Relaxed structures from a DFT study of Al(dmap)Cl2 adsorbed on Al-terminated θ-CuAl2(001)

They can include metastable forms and reference structures, such as a clean host or a free molecule. Learned potentials proposed many of the starting structures, and made any amorphous part.

A slab (Al81C5Cl2Cu30H12NO), relaxed in rev-vdW-DF2 with the first 60 atoms held:
132
Lattice="13.5152 0 0 0 13.5152 0 0 0 27.5" pbc="T T F"
Al 2.275 0.068 6
Al 5.474 0.428 6
Al 13.447 2.275 6
Al 3.131 2.635 6
Al 7.681 2.771 6
Al 10.88 3.131 6
Al 5.338 4.978 6
Al 8.537 5.338 6
Al 13.087 5.474 6
Al 2.771 5.834 6
Al 10.744 7.681 6
Al 0.428 8.041 6
Al 4.978 8.177 6
Al 8.177 8.537 6
Al 2.635 10.384 6
Al 5.834 10.744 6
Al 10.384 10.88 6
Al 0.068 11.24 6
Al 8.041 13.087 6
Al 11.24 13.447 6
Cu 0 0 7.218
Cu 9.461 1.352 7.218
Cu 5.406 2.703 7.218
Cu 1.352 4.055 7.218
Cu 10.812 5.406 7.218
Cu 6.758 6.758 7.218
Cu 2.703 8.109 7.218
Cu 12.164 9.461 7.218
Cu 8.109 10.812 7.218
Cu 4.055 12.164 7.218
Al 3.987 0.924 8.435
Al 7.186 1.284 8.435
Al 11.736 1.419 8.435
Al 1.419 1.779 8.435
Al 9.393 3.627 8.435
Al 12.591 3.987 8.435
Al 3.627 4.122 8.435
Al 6.826 4.482 8.435
Al 1.284 6.33 8.435
Al 4.482 6.69 8.435
Al 9.033 6.826 8.435
Al 12.232 7.186 8.435
Al 6.69 9.033 8.435
Al 9.889 9.393 8.435
Al 0.924 9.529 8.435
Al 4.122 9.889 8.435
Al 12.096 11.736 8.435
Al 1.779 12.096 8.435
Al 6.33 12.232 8.435
Al 9.529 12.591 8.435
Cu 0 0 9.653
Cu 9.461 1.352 9.653
Cu 5.406 2.703 9.653
Cu 1.352 4.055 9.653
Cu 10.812 5.406 9.653
Cu 6.758 6.758 9.653
Cu 2.703 8.109 9.653
Cu 12.164 9.461 9.653
Cu 8.109 10.812 9.653
Cu 4.055 12.164 9.653
Al 10.684 7.702 10.746
Al 2.269 0.066 10.834
Al 5.489 0.422 10.815
Al 13.434 2.286 10.793
Al 3.111 2.603 10.807
Al 7.694 2.785 10.814
Al 10.91 3.123 10.793
Al 5.342 4.981 10.816
Al 8.53 5.319 10.817
Al 2.809 5.821 10.775
Al 4.982 8.2 10.814
Al 8.167 8.541 10.822
Al 2.606 10.392 10.8
Al 5.824 10.73 10.817
Al 10.398 10.908 10.811
Al 0.089 11.236 10.798
Al 8.033 13.091 10.818
Al 11.246 13.441 10.832
Al 13.086 5.467 10.878
Al 0.428 8.033 10.87
Cu 0.003 0 12.118
Cu 9.478 1.341 12.124
Cu 5.407 2.698 12.124
Cu 1.323 4.052 12.127
Cu 10.818 5.374 12.119
Cu 6.759 6.758 12.134
Cu 2.686 8.134 12.117
Cu 12.197 9.487 12.119
Cu 8.112 10.812 12.131
Cu 4.047 12.172 12.124
Al 11.805 1.584 13.019
Al 3.639 4.172 13.048
Al 1.299 6.337 13.048
Al 12.158 7.223 12.981
Al 3.908 0.949 13.08
Al 7.188 1.242 13.083
Al 1.413 1.785 13.112
Al 9.379 3.618 13.095
Al 6.888 4.46 13.089
Al 4.46 6.663 13.078
Al 9.059 6.873 13.076
Al 6.622 9.052 13.095
Al 9.896 9.357 13.081
Al 4.13 9.893 13.098
Al 12.107 11.741 13.121
Al 1.732 11.963 13.055
Al 6.337 12.278 13.082
Al 9.613 12.563 13.083
Al 0.916 9.479 13.327
Al 12.611 4.068 13.366
O 12.82 4.671 15.147
Al 13.281 6.508 15.359
Cl 0.865 8.806 15.576
H 2.035 4.538 15.686
H 11.399 2.411 15.877
H 0.271 3.052 15.999
H 2.791 6.087 16.131
C 13.017 3.797 16.283
Cl 11.494 7.197 16.436
C 2.179 5.256 16.505
C 11.73 3.089 16.676
H 10.938 3.83 16.862
N 0.866 5.781 16.961
H 2.699 4.76 17.342
C 13.514 4.668 17.442
H 11.887 2.493 17.588
H 1.773 7.52 17.758
H 12.652 5.133 17.941
C 1.083 6.733 18.081
H 0.55 4.056 18.177
H 0.124 7.186 18.359
H 1.512 6.198 18.943

A slab (Al81C5Cl2Cu30H12NO), relaxed in rev-vdW-DF2 with the first 60 atoms held:
132
Lattice="13.5152 0 0 0 13.5152 0 0 0 27.5" pbc="T T F"
Al 2.275 0.068 6
Al 5.474 0.428 6
Al 13.447 2.275 6
Al 3.131 2.635 6
Al 7.681 2.771 6
Al 10.88 3.131 6
Al 5.338 4.978 6
Al 8.537 5.338 6
Al 13.087 5.474 6
Al 2.771 5.834 6
Al 10.744 7.681 6
Al 0.428 8.041 6
Al 4.978 8.177 6
Al 8.177 8.537 6
Al 2.635 10.384 6
Al 5.834 10.744 6
Al 10.384 10.88 6
Al 0.068 11.24 6
Al 8.041 13.087 6
Al 11.24 13.447 6
Cu 0 0 7.218
Cu 9.461 1.352 7.218
Cu 5.406 2.703 7.218
Cu 1.352 4.055 7.218
Cu 10.812 5.406 7.218
Cu 6.758 6.758 7.218
Cu 2.703 8.109 7.218
Cu 12.164 9.461 7.218
Cu 8.109 10.812 7.218
Cu 4.055 12.164 7.218
Al 3.987 0.924 8.435
Al 7.186 1.284 8.435
Al 11.736 1.419 8.435
Al 1.419 1.779 8.435
Al 9.393 3.627 8.435
Al 12.591 3.987 8.435
Al 3.627 4.122 8.435
Al 6.826 4.482 8.435
Al 1.284 6.33 8.435
Al 4.482 6.69 8.435
Al 9.033 6.826 8.435
Al 12.232 7.186 8.435
Al 6.69 9.033 8.435
Al 9.889 9.393 8.435
Al 0.924 9.529 8.435
Al 4.122 9.889 8.435
Al 12.096 11.736 8.435
Al 1.779 12.096 8.435
Al 6.33 12.232 8.435
Al 9.529 12.591 8.435
Cu 0 0 9.653
Cu 9.461 1.352 9.653
Cu 5.406 2.703 9.653
Cu 1.352 4.055 9.653
Cu 10.812 5.406 9.653
Cu 6.758 6.758 9.653
Cu 2.703 8.109 9.653
Cu 12.164 9.461 9.653
Cu 8.109 10.812 9.653
Cu 4.055 12.164 9.653
Al 10.405 10.941 10.746
Al 2.279 0.076 10.818
Al 5.488 0.416 10.814
Al 13.434 2.285 10.817
Al 3.125 2.62 10.815
Al 7.684 2.767 10.816
Al 10.903 3.127 10.814
Al 5.306 4.998 10.807
Al 8.525 5.3 10.775
Al 13.095 5.503 10.8
Al 2.768 5.84 10.834
Al 0.423 8.02 10.798
Al 4.988 8.191 10.794
Al 2.629 10.378 10.832
Al 5.826 10.715 10.793
Al 0.096 11.227 10.811
Al 8.022 13.095 10.816
Al 11.244 13.457 10.822
Al 10.736 7.681 10.87
Al 8.17 8.538 10.878
Cu 9.461 1.351 12.134
Cu 5.401 2.702 12.124
Cu 1.36 4.062 12.124
Cu 10.837 5.423 12.116
Cu 6.755 6.787 12.127
Cu 2.703 8.106 12.118
Cu 12.19 9.428 12.119
Cu 8.077 10.807 12.118
Cu 4.044 12.147 12.124
Cu -0.001 13.512 12.132
Al 6.875 4.47 13.047
Al 9.04 6.808 13.049
Al 9.927 9.466 12.98
Al 4.285 9.82 13.021
Al 3.945 0.921 13.083
Al 7.163 1.222 13.09
Al 11.756 1.488 13.096
Al 1.467 1.773 13.082
Al 9.367 3.65 13.079
Al 12.597 3.979 13.099
Al 3.652 4.202 13.08
Al 1.151 6.377 13.054
Al 4.488 6.697 13.112
Al 0.928 9.517 13.121
Al 12.06 11.728 13.081
Al 1.751 12.012 13.083
Al 6.322 12.247 13.095
Al 9.577 12.565 13.075
Al 12.182 7.193 13.327
Al 6.769 9.015 13.365
O 7.373 8.806 15.144
Al 9.207 8.339 15.355
Cl 11.513 7.24 15.575
H 7.214 6.086 15.694
H 5.138 10.265 15.881
H 5.744 7.87 16.009
H 8.761 5.317 16.128
C 6.502 8.629 16.286
Cl 9.905 10.124 16.431
C 7.938 5.937 16.507
C 5.817 9.928 16.677
H 6.573 10.709 16.852
N 8.475 7.246 16.959
H 7.444 5.421 17.348
C 7.37 8.123 17.443
H 5.226 9.786 17.595
H 10.212 6.329 17.747
H 7.844 8.979 17.944
C 9.432 7.024 18.074
H 6.755 7.575 18.178
H 9.892 7.982 18.348
H 8.899 6.599 18.94

A slab (Al81C5Cl2Cu30H12NO), relaxed in rev-vdW-DF2 with the first 60 atoms held:
132
Lattice="13.5152 0 0 0 13.5152 0 0 0 27.5" pbc="T T F"
Al 2.275 0.068 6
Al 5.474 0.428 6
Al 13.447 2.275 6
Al 3.131 2.635 6
Al 7.681 2.771 6
Al 10.88 3.131 6
Al 5.338 4.978 6
Al 8.537 5.338 6
Al 13.087 5.474 6
Al 2.771 5.834 6
Al 10.744 7.681 6
Al 0.428 8.041 6
Al 4.978 8.177 6
Al 8.177 8.537 6
Al 2.635 10.384 6
Al 5.834 10.744 6
Al 10.384 10.88 6
Al 0.068 11.24 6
Al 8.041 13.087 6
Al 11.24 13.447 6
Cu 0 0 7.218
Cu 9.461 1.352 7.218
Cu 5.406 2.703 7.218
Cu 1.352 4.055 7.218
Cu 10.812 5.406 7.218
Cu 6.758 6.758 7.218
Cu 2.703 8.109 7.218
Cu 12.164 9.461 7.218
Cu 8.109 10.812 7.218
Cu 4.055 12.164 7.218
Al 3.987 0.924 8.435
Al 7.186 1.284 8.435
Al 11.736 1.419 8.435
Al 1.419 1.779 8.435
Al 9.393 3.627 8.435
Al 12.591 3.987 8.435
Al 3.627 4.122 8.435
Al 6.826 4.482 8.435
Al 1.284 6.33 8.435
Al 4.482 6.69 8.435
Al 9.033 6.826 8.435
Al 12.232 7.186 8.435
Al 6.69 9.033 8.435
Al 9.889 9.393 8.435
Al 0.924 9.529 8.435
Al 4.122 9.889 8.435
Al 12.096 11.736 8.435
Al 1.779 12.096 8.435
Al 6.33 12.232 8.435
Al 9.529 12.591 8.435
Cu 0 0 9.653
Cu 9.461 1.352 9.653
Cu 5.406 2.703 9.653
Cu 1.352 4.055 9.653
Cu 10.812 5.406 9.653
Cu 6.758 6.758 9.653
Cu 2.703 8.109 9.653
Cu 12.164 9.461 9.653
Cu 8.109 10.812 9.653
Cu 4.055 12.164 9.653
Al 5.512 0.415 10.772
Al 13.391 2.295 10.753
Al 7.687 2.798 10.811
Al 10.873 3.134 10.821
Al 5.307 4.987 10.8
Al 8.529 5.327 10.818
Al 13.102 5.503 10.811
Al 2.79 5.829 10.799
Al 10.734 7.686 10.818
Al 0.435 8.04 10.835
Al 4.974 8.175 10.834
Al 8.191 8.533 10.813
Al 2.612 10.395 10.803
Al 5.819 10.715 10.807
Al 10.399 10.896 10.814
Al 0.09 11.231 10.798
Al 8.045 13.089 10.822
Al 11.236 13.429 10.817
Al 2.283 0.065 10.876
Al 3.136 2.629 10.87
Cu 9.46 1.35 12.134
Cu 5.39 2.737 12.117
Cu 1.382 4.075 12.122
Cu 10.815 5.41 12.131
Cu 6.746 6.764 12.123
Cu 2.703 8.114 12.121
Cu 12.171 9.449 12.121
Cu 8.11 10.819 12.127
Cu 4.023 12.153 12.114
Cu 0.007 13.491 12.118
Al 1.37 1.808 12.979
Al 4.04 0.922 13.057
Al 7.159 1.253 13.065
Al 11.759 1.467 13.08
Al 9.334 3.645 13.098
Al 12.594 3.95 13.08
Al 6.843 4.487 13.096
Al 1.299 6.332 13.124
Al 4.427 6.55 13.05
Al 9.035 6.872 13.084
Al 12.321 7.158 13.079
Al 6.641 9.052 13.09
Al 9.882 9.352 13.081
Al 0.967 9.671 13.052
Al 4.15 9.881 13.085
Al 12.113 11.72 13.118
Al 6.323 12.277 13.067
Al 9.619 12.565 13.082
Al 3.611 4.065 13.346
Al 1.788 12.157 13.333
O 2.109 12.728 15.095
Al 2.579 1.043 15.337
Cl 3.506 3.438 15.603
H 2.77 10.851 15.669
H 5.61 0.661 15.78
H 4.609 12.173 15.936
C 2.516 11.822 16.142
Cl 0.734 1.692 16.334
H 0.566 11.047 16.596
C 3.832 12.379 16.69
C 5.216 0.847 16.79
N 3.811 0.353 16.875
H 5.237 1.924 16.987
C 1.371 11.587 17.117
H 5.837 0.317 17.53
H 0.947 12.528 17.489
H 4.128 11.89 17.634
H 1.706 10.97 17.964
C 3.282 0.727 18.217
H 3.251 1.82 18.294
H 2.268 0.341 18.351
H 3.946 0.318 18.997

A slab (Al81C5Cl2Cu30H12NO), relaxed in rev-vdW-DF2 with the first 60 atoms held:
132
Lattice="13.5152 0 0 0 13.5152 0 0 0 27.5" pbc="T T F"
Al 2.275 0.068 6
Al 5.474 0.428 6
Al 13.447 2.275 6
Al 3.131 2.635 6
Al 7.681 2.771 6
Al 10.88 3.131 6
Al 5.338 4.978 6
Al 8.537 5.338 6
Al 13.087 5.474 6
Al 2.771 5.834 6
Al 10.744 7.681 6
Al 0.428 8.041 6
Al 4.978 8.177 6
Al 8.177 8.537 6
Al 2.635 10.384 6
Al 5.834 10.744 6
Al 10.384 10.88 6
Al 0.068 11.24 6
Al 8.041 13.087 6
Al 11.24 13.447 6
Cu 0 0 7.218
Cu 9.461 1.352 7.218
Cu 5.406 2.703 7.218
Cu 1.352 4.055 7.218
Cu 10.812 5.406 7.218
Cu 6.758 6.758 7.218
Cu 2.703 8.109 7.218
Cu 12.164 9.461 7.218
Cu 8.109 10.812 7.218
Cu 4.055 12.164 7.218
Al 3.987 0.924 8.435
Al 7.186 1.284 8.435
Al 11.736 1.419 8.435
Al 1.419 1.779 8.435
Al 9.393 3.627 8.435
Al 12.591 3.987 8.435
Al 3.627 4.122 8.435
Al 6.826 4.482 8.435
Al 1.284 6.33 8.435
Al 4.482 6.69 8.435
Al 9.033 6.826 8.435
Al 12.232 7.186 8.435
Al 6.69 9.033 8.435
Al 9.889 9.393 8.435
Al 0.924 9.529 8.435
Al 4.122 9.889 8.435
Al 12.096 11.736 8.435
Al 1.779 12.096 8.435
Al 6.33 12.232 8.435
Al 9.529 12.591 8.435
Cu 0 0 9.653
Cu 9.461 1.352 9.653
Cu 5.406 2.703 9.653
Cu 1.352 4.055 9.653
Cu 10.812 5.406 9.653
Cu 6.758 6.758 9.653
Cu 2.703 8.109 9.653
Cu 12.164 9.461 9.653
Cu 8.109 10.812 9.653
Cu 4.055 12.164 9.653
Al 2.283 0.097 10.807
Al 5.488 0.429 10.812
Al 13.418 2.283 10.802
Al 3.128 2.638 10.813
Al 7.69 2.817 10.781
Al 10.879 3.128 10.813
Al 13.091 5.496 10.807
Al 2.812 5.82 10.782
Al 10.686 7.706 10.779
Al 0.42 8.024 10.805
Al 2.633 10.39 10.81
Al 5.83 10.698 10.79
Al 10.382 10.878 10.814
Al 0.092 11.235 10.802
Al 8.016 13.094 10.809
Al 11.232 13.416 10.804
Al 5.356 4.99 10.861
Al 8.507 5.361 10.876
Al 5.013 8.149 10.916
Al 8.122 8.518 10.912
Cu -0.001 0.005 12.118
Cu 9.453 1.34 12.11
Cu 5.395 2.713 12.126
Cu 1.333 4.056 12.105
Cu 10.808 5.397 12.117
Cu 2.692 8.138 12.104
Cu 12.166 9.467 12.103
Cu 8.109 10.828 12.114
Cu 4.052 12.175 12.111
Cu 6.731 6.718 12.296
Al 9.267 3.631 13.025
Al 3.613 4.207 13.043
Al 4.256 9.893 13.018
Al 3.948 0.935 13.089
Al 7.17 1.261 13.079
Al 11.735 1.455 13.074
Al 1.465 1.775 13.068
Al 12.578 3.932 13.067
Al 1.261 6.345 13.083
Al 12.263 7.186 13.057
Al 9.879 9.337 13.055
Al 0.92 9.569 13.087
Al 12.065 11.743 13.08
Al 1.764 12.051 13.072
Al 6.333 12.264 13.084
Al 9.579 12.583 13.079
Al 4.328 6.703 13.238
Al 9.136 6.806 13.219
Al 6.76 4.405 13.281
Al 6.8 9.109 13.337
O 8.674 6.577 15.018
Al 6.842 7.069 15.067
H 11.181 5.584 15.503
Cl 4.441 7.408 15.514
Cl 6.367 4.798 15.662
H 10.052 7.726 16.044
C 9.501 6.772 16.178
H 8.462 9.305 16.228
H 9.956 4.672 16.428
C 10.489 5.633 16.356
H 6.807 9.702 16.737
N 7.348 7.678 17.038
C 7.701 9.122 16.998
H 11.085 5.783 17.27
C 8.548 6.858 17.365
H 8.19 5.846 17.607
H 5.466 8.114 17.905
H 8.082 9.441 17.984
H 5.993 6.418 18.07
C 6.327 7.462 18.092
H 9.058 7.275 18.252
H 6.757 7.696 19.08
